Relaxed crystal structures

SnWO4 (Pnna), relaxed in HSEsol:
{"group": "Pnna", "cell": {"a": 5.568, "b": 11.613, "c": 4.964}, "sites": [["Sn", "4c", 0.25, 0, 0.2842], ["W", "4d", 0.66, 0.25, 0.25], ["O", "8e", 0.3689, 0.2965, 0.5002], ["O", "8e", 0.5962, 0.1049, 0.3992]]}

Rh2WO6 (P42/mnm), relaxed in HSE06:
{"group": "P4_2/mnm", "cell": {"a": 4.604, "c": 9.053}, "sites": [["W", "2a", 0, 0, 0], ["Rh", "4e", 0, 0, 0.3325], ["O", "4f", 0.2995, 0.2995, 0], ["O", "8j", 0.3054, 0.3054, 0.344]]}

Ir2WO6 (P42/mnm), relaxed in HSE06:
{"group": "P4_2/mnm", "cell": {"a": 4.631, "c": 9.112}, "sites": [["W", "2a", 0, 0, 0], ["Ir", "4e", 0, 0, 0.3308], ["O", "4f", 0.3008, 0.3008, 0], ["O", "8j", 0.304, 0.304, 0.345]]}

PtWO4 (Cmmm), relaxed in HSE06:
{"group": "Cmmm", "cell": {"a": 6.474, "b": 10.366, "c": 2.972}, "sites": [["W", "2a", 0, 0, 0], ["Pt", "2c", 0.5, 0, 0.5], ["O", "4g", 0.2958, 0, 0], ["O", "4j", 0, 0.1179, 0.5]]}

PtWO4 (Cmcm), no spin, relaxed in HSE06:
{"group": "Cmcm", "cell": {"a": 6.429, "b": 10.656, "c": 5.993}, "sites": [["W", "4c", 0, 0.028, 0.25], ["Pt", "4b", 0, 0.5, 0], ["O", "8g", 0.2974, 1.0145, 0.25], ["O", "8f", 0, 0.1152, -0.0065]]}

Ru2WO6 (P42/mnm), relaxed in HSE06:
{"group": "P4_2/mnm", "cell": {"a": 4.695, "c": 8.745}, "sites": [["W", "2a", 0, 0, 0], ["Ru", "4e", 0, 0, 0.3293], ["O", "4f", 0.2891, 0.2891, 0], ["O", "8j", 0.2969, 0.2969, 0.3415]]}

Ru2TeO6 (P42/mnm), relaxed in HSE06:
{"group": "P4_2/mnm", "cell": {"a": 4.572, "c": 9.356}, "sites": [["Te", "2a", 0, 0, 0], ["Ru", "4e", 0, 0, 0.3327], ["O", "4f", 0.2999, 0.2999, 0], ["O", "8j", 0.3076, 0.3076, 0.3366]]}

HgW3O9 (P63cm), relaxed in HSE06:
{"group": "P6_3cm", "cell": {"a": 7.381, "c": 7.744}, "sites": [["Hg", "2a", 0, 0, 0], ["W", "6c", 0.4756, 0, 0.2563], ["O", "12d", 0.4283, 0.216, 0.2302], ["O", "6c", 0.5028, 0, -0.0181]]}

HgW6O18 (Pmc21), relaxed in HSE06:
{"group": "Pmc2_1", "cell": {"a": 12.766, "b": 7.366, "c": 7.722}, "sites": [["Hg", "2a", 0, -0.0001, -0.0008], ["W", "2a", 0, 0.474, 0.2558], ["W", "2b", 0.5, 0.9728, 0.2559], ["W", "4c", 0.2377, 0.7625, 0.2559], ["W", "4c", 0.2641, 0.2635, 0.2556], ["O", "4c", 0.1086, 0.32, 0.2303], ["O", "4c", 0.1062, 0.678, 0.2302], ["O", "4c", 0.2149, 0.0025, 0.2298], ["O", "4c", 0.3924, 0.8176, 0.2297], ["O", "4c", 0.3954, 0.1786, 0.231], ["O", "4c", 0.2877, 0.5029, 0.23], ["O", "2a", 0, 0.5027, 0.9822], ["O", "2b", 0.5, 0.0045, 0.9822], ["O", "4c", 0.2521, 0.7478, 0.9819], ["O", "4c", 0.2494, 0.249, 0.9823]]}

Hg5W18O54 (P31m), relaxed in HSE06:
{"group": "P31m", "cell": {"a": 7.381, "c": 23.184}, "sites": [["Hg", "1a", 0, 0, 0.166], ["Hg", "1a", 0, 0, 0.3317], ["Hg", "1a", 0, 0, 0.4984], ["Hg", "1a", 0, 0, 0.6652], ["Hg", "1a", 0, 0, 0.8306], ["W", "3c", 0.4725, 0, 0.0836], ["W", "3c", 0.5248, 0, 0.2503], ["W", "3c", 0.475, 0, 0.4171], ["W", "3c", 0.5249, 0, 0.5838], ["W", "3c", 0.4753, 0, 0.7506], ["W", "3c", 0.5262, 0, 0.9174], ["O", "6d", 0.4273, 0.2165, 0.0752], ["O", "6d", 0.5719, 0.784, 0.2419], ["O", "6d", 0.4281, 0.2161, 0.4086], ["O", "6d", 0.5719, 0.7839, 0.5754], ["O", "6d", 0.4281, 0.2161, 0.7422], ["O", "6d", 0.5728, 0.7841, 0.9092], ["O", "3c", 0.5032, 0, 0.9928], ["O", "3c", 0.4965, 0, 0.159], ["O", "3c", 0.5027, 0, 0.3257], ["O", "3c", 0.4972, 0, 0.4925], ["O", "3c", 0.5028, 0, 0.6593], ["O", "3c", 0.4972, 0, 0.8261]]}

Hg5W18O54 (P-62m), relaxed in r2SCAN:
{"group": "P-62m", "cell": {"a": 7.464, "c": 22.607}, "sites": [["Hg", "1a", 0, 0, 0], ["Hg", "2e", 0, 0, 0.1174], ["Hg", "2e", 0, 0, 0.2437], ["W", "3f", 0.4788, 0, 0], ["W", "3g", 0.5334, 0, 0.5], ["W", "6i", 0.4683, 0, 0.3341], ["W", "6i", 0.5245, 0, 0.1672], ["O", "6i", 0.4993, 0, 0.25], ["O", "6i", 0.5001, 0, 0.0834], ["O", "6i", 0.4997, 0, 0.4166], ["O", "6j", 0.2121, 0.7849, 0], ["O", "6k", 0.2091, 0.4252, 0.5], ["O", "12l", 0.2088, 0.7842, 0.333], ["O", "12l", 0.2109, 0.4257, 0.1665]]}

Hg5W18O54 (Cm), relaxed in HSE06:
{"group": "Cm", "cell": {"a": 7.367, "b": 12.645, "c": 23.521, "beta": 89.99}, "sites": [["Hg", "2a", 0, 0, 0.164], ["Hg", "2a", -0.0164, 0, 0.3299], ["Hg", "2a", -0.0007, 0, 0.4968], ["Hg", "2a", -0.0167, 0, 0.6636], ["Hg", "2a", -0.0006, 0, 0.8294], ["W", "2a", 0.4722, 0, 0.0656], ["W", "2a", 0.5086, 0, 0.2321], ["W", "2a", 0.4745, 0, 0.3989], ["W", "2a", 0.5083, 0, 0.5658], ["W", "2a", 0.4742, 0, 0.7328], ["W", "2a", 0.5101, 0, 0.8997], ["W", "4b", 0.7557, 0.2393, 0.0873], ["W", "4b", 0.2289, 0.2407, 0.2541], ["W", "4b", 0.7543, 0.2407, 0.421], ["W", "4b", 0.2285, 0.2408, 0.5879], ["W", "4b", 0.7539, 0.2408, 0.7548], ["W", "4b", 0.2272, 0.2397, 0.9214], ["O", "4b", 0.3126, 0.1083, 0.076], ["O", "4b", 0.6699, 0.1082, 0.2428], ["O", "4b", 0.3133, 0.1083, 0.4096], ["O", "4b", 0.6695, 0.1083, 0.5765], ["O", "4b", 0.3129, 0.1083, 0.7434], ["O", "4b", 0.6697, 0.1085, 0.9101], ["O", "4b", 0.6693, 0.1058, 0.0763], ["O", "4b", 0.3147, 0.1064, 0.2431], ["O", "4b", 0.6684, 0.1064, 0.41], ["O", "4b", 0.3143, 0.1064, 0.5769], ["O", "4b", 0.6682, 0.1065, 0.7438], ["O", "4b", 0.3134, 0.1061, 0.9105], ["O", "4b", -0.0054, 0.213, 0.0784], ["O", "4b", 0.9896, 0.2132, 0.245], ["O", "4b", -0.0064, 0.2132, 0.4118], ["O", "4b", 0.9893, 0.2132, 0.5787], ["O", "4b", -0.0068, 0.2132, 0.7455], ["O", "4b", 0.9884, 0.2124, 0.9126], ["O", "2a", 0.4879, 0, 0.9918], ["O", "2a", 0.4942, 0, 0.1583], ["O", "2a", 0.4889, 0, 0.3252], ["O", "2a", 0.4938, 0, 0.4921], ["O", "2a", 0.4888, 0, 0.6591], ["O", "2a", 0.4939, 0, 0.8258], ["O", "4b", 0.7391, 0.2517, 0.9953], ["O", "4b", 0.2438, 0.2518, 0.1613], ["O", "4b", 0.7397, 0.2513, 0.328], ["O", "4b", 0.2434, 0.2513, 0.4949], ["O", "4b", 0.7393, 0.2513, 0.6618], ["O", "4b", 0.243, 0.2512, 0.8286]]}

Hg5W18O54 (Cm), relaxed in HSE06:
{"group": "Im", "cell": {"a": 10.756, "b": 12.648, "c": 23.518, "beta": 136.78}, "sites": [["Hg", "2a", 0, 0, 0.164], ["Hg", "2a", -0.0168, 0, 0.3242], ["Hg", "2a", -0.0004, 0, 0.4962], ["Hg", "2a", -0.0168, 0, 0.6574], ["Hg", "2a", 0.0001, 0, 0.8286], ["W", "2a", 0.4725, 0, 0.223], ["W", "2a", 0.4734, 0, 0.5568], ["W", "2a", 0.4741, 0, 0.89], ["W", "2a", 0.5096, 0, 0.4022], ["W", "2a", 0.5101, 0, 0.7357], ["W", "2a", 0.5094, 0, 0.0687], ["W", "4b", 0.7544, 0.2403, 0.339], ["W", "4b", 0.7544, 0.2404, 0.6723], ["W", "4b", 0.755, 0.2397, 0.0056], ["W", "4b", 0.229, 0.2406, 0.3307], ["W", "4b", 0.2287, 0.2403, 0.6636], ["W", "4b", 0.2283, 0.2398, -0.003], ["O", "4b", 0.3119, 0.1081, 0.1801], ["O", "4b", 0.3134, 0.1085, 0.5142], ["O", "4b", 0.3136, 0.1083, 0.8474], ["O", "4b", 0.6696, 0.1086, 0.4662], ["O", "4b", 0.6708, 0.1081, 0.8001], ["O", "4b", 0.6698, 0.1083, 0.1329], ["O", "4b", 0.6682, 0.1064, 0.2991], ["O", "4b", 0.6687, 0.1065, 0.6326], ["O", "4b", 0.6697, 0.1058, 0.966], ["O", "4b", 0.3147, 0.1066, 0.348], ["O", "4b", 0.3147, 0.1064, 0.6811], ["O", "4b", 0.3138, 0.1059, 0.0145], ["O", "4b", -0.0058, 0.2129, 0.0762], ["O", "4b", -0.0061, 0.2135, 0.4096], ["O", "4b", -0.0063, 0.2133, 0.7426], ["O", "4b", 0.9893, 0.2134, 0.5746], ["O", "4b", 0.9891, 0.2122, 0.9084], ["O", "4b", 0.9897, 0.2134, 0.2415], ["O", "2a", 0.4877, 0, 0.1543], ["O", "2a", 0.4881, 0, 0.4879], ["O", "2a", 0.488, 0, 0.8209], ["O", "2a", 0.4944, 0, 0.3234], ["O", "2a", 0.4956, 0, 0.6571], ["O", "2a", 0.4951, 0, 0.9901], ["O", "4b", 0.74, 0.2517, 0.2413], ["O", "4b", 0.7398, 0.252, 0.5747], ["O", "4b", 0.7396, 0.2516, 0.9081], ["O", "4b", 0.2439, 0.2518, 0.2427], ["O", "4b", 0.2435, 0.2522, 0.5757], ["O", "4b", 0.2428, 0.2513, 0.909]]}

Hg2W9O27 (Cmc21), relaxed in HSE06:
{"group": "Cmc2_1", "cell": {"a": 12.636, "b": 7.364, "c": 23.49}, "sites": [["Hg", "4a", 0, 0.0086, 0.1641], ["Hg", "4a", 0, 0.9924, 0.329], ["W", "4a", 0, 0.4809, 0.0656], ["W", "4a", 0, 0.5172, 0.2324], ["W", "4a", 0, 0.4815, 0.3994], ["W", "8b", 0.2393, 0.7644, 0.0874], ["W", "8b", 0.2409, 0.2377, 0.2544], ["W", "8b", 0.2397, 0.7644, 0.4213], ["O", "8b", 0.1083, 0.3211, 0.0763], ["O", "8b", 0.1082, 0.6788, 0.2432], ["O", "8b", 0.1085, 0.3217, 0.4101], ["O", "8b", 0.1057, 0.678, 0.0762], ["O", "8b", 0.1065, 0.3234, 0.2433], ["O", "8b", 0.106, 0.678, 0.4102], ["O", "8b", 0.2129, 0.0033, 0.0784], ["O", "8b", 0.2131, 0.9984, 0.2452], ["O", "8b", 0.2123, 0.0032, 0.4125], ["O", "4a", 0, 0.4959, 0.9917], ["O", "4a", 0, 0.5034, 0.1586], ["O", "4a", 0, 0.4969, 0.3255], ["O", "8b", 0.2519, 0.7478, 0.9952], ["O", "8b", 0.252, 0.2524, 0.1614], ["O", "8b", 0.2514, 0.7489, 0.3284]]}

Hg2W9O27 (P-62m), relaxed in HSE06:
{"group": "P-62m", "cell": {"a": 7.453, "c": 11.285}, "sites": [["Hg", "2e", 0, 0, 0.1186], ["W", "6i", 0.4792, 0, 0.1675], ["W", "3g", 0.5332, 0, 0.5], ["O", "12l", 0.4268, 0.2131, 0.1668], ["O", "6k", 0.5741, 0.7838, 0.5], ["O", "3f", 0.5011, 0, 0], ["O", "6i", 0.5019, 0, 0.3331]]}

Hg2W9O27 (Cm), relaxed in HSE06:
{"group": "Cm", "cell": {"a": 7.365, "b": 12.636, "c": 23.491, "beta": 90}, "sites": [["Hg", "2a", 0.0084, 0, 0.1641], ["Hg", "2a", 0.9923, 0, 0.3303], ["Hg", "2a", 0.0081, 0, 0.4972], ["Hg", "2a", 0.9919, 0, 0.6632], ["W", "2a", 0.4809, 0, 0.0655], ["W", "2a", 0.5169, 0, 0.2322], ["W", "2a", 0.4836, 0, 0.3993], ["W", "2a", 0.5167, 0, 0.5665], ["W", "2a", 0.4813, 0, 0.7337], ["W", "2a", 0.5207, 0, 0.8998], ["W", "4b", 0.7643, 0.2393, 0.0873], ["W", "4b", 0.2374, 0.2409, 0.2543], ["W", "4b", 0.763, 0.2409, 0.4215], ["W", "4b", 0.2373, 0.2409, 0.5886], ["W", "4b", 0.764, 0.2398, 0.7554], ["W", "4b", 0.2341, 0.2383, 0.9213], ["O", "4b", 0.3211, 0.1082, 0.076], ["O", "4b", 0.6785, 0.1082, 0.2429], ["O", "4b", 0.3219, 0.1083, 0.41], ["O", "4b", 0.6785, 0.1083, 0.5771], ["O", "4b", 0.3213, 0.1085, 0.744], ["O", "4b", 0.6789, 0.1086, 0.91], ["O", "4b", 0.6779, 0.1057, 0.0763], ["O", "4b", 0.3233, 0.1064, 0.2433], ["O", "4b", 0.6772, 0.1064, 0.4105], ["O", "4b", 0.323, 0.1065, 0.5776], ["O", "4b", 0.6778, 0.1061, 0.7445], ["O", "4b", 0.3211, 0.1053, 0.9103], ["O", "4b", 0.0031, 0.2129, 0.0784], ["O", "4b", 0.9982, 0.2131, 0.2451], ["O", "4b", 0.0023, 0.2131, 0.4122], ["O", "4b", 0.998, 0.2131, 0.5793], ["O", "4b", 0.0028, 0.2123, 0.7466], ["O", "4b", 0.9956, 0.2122, 0.9127], ["O", "2a", 0.4965, 0, 0.9916], ["O", "2a", 0.5028, 0, 0.1584], ["O", "2a", 0.4978, 0, 0.3255], ["O", "2a", 0.5023, 0, 0.4927], ["O", "2a", 0.4976, 0, 0.6598], ["O", "2a", 0.5034, 0, 0.8258], ["O", "4b", 0.7471, 0.2522, 0.9952], ["O", "4b", 0.2523, 0.2517, 0.1613], ["O", "4b", 0.7483, 0.2512, 0.3283], ["O", "4b", 0.2522, 0.2512, 0.4955], ["O", "4b", 0.7481, 0.2511, 0.6626], ["O", "4b", 0.2519, 0.2515, 0.8294]]}
